Relaxed structures from a DFT study of the gas-phase abstraction Ir(MeCp)(cod) + OH → Ir(cyclo[CH2CH2CHCHCH2CHCHCH])(MeCp) + H2O; cod: 1,5-cyclooctadiene

They can include metastable forms and fragments. Learned potentials proposed many of the starting structures.

The reactants' complex (14 C, 20 H, 1 Ir and 1 O atoms, doublet), relaxed in ωB97X-D3(BJ):
36
pbc="F F F"
Ir 0.224 -0.058 0.262
C 1.401 -3.169 1.923
H 1.775 -3.164 0.884
H 0.637 -3.953 2.031
H 2.245 -3.398 2.59
C 0.846 -1.814 2.206
C -0.507 -1.39 1.951
H -1.344 -2.063 1.763
C -0.615 0.013 2.274
H -1.533 0.582 2.411
C 0.717 0.46 2.567
H 0.995 1.477 2.845
C 1.585 -0.666 2.554
H 2.668 -0.635 2.678
C 0.927 1.345 -1.159
H 2.012 1.455 -1.055
C 0.136 2.002 -0.166
H 0.693 2.56 0.595
C -1.279 2.51 -0.388
H -1.266 3.426 -1.007
H -1.681 2.805 0.594
C -2.175 1.424 -0.994
H -2.197 1.49 -2.093
H -3.216 1.569 -0.666
C -1.697 0.036 -0.57
H -2.405 -0.518 0.057
C -0.822 -0.768 -1.384
H -0.938 -1.856 -1.307
C -0.23 -0.301 -2.701
H 0.533 -1.04 -2.989
H -0.995 -0.315 -3.5
C 0.426 1.086 -2.579
H -0.273 1.883 -2.877
H 1.271 1.159 -3.28
O 1.859 -1.252 -0.322
H 2.223 -0.922 -1.148
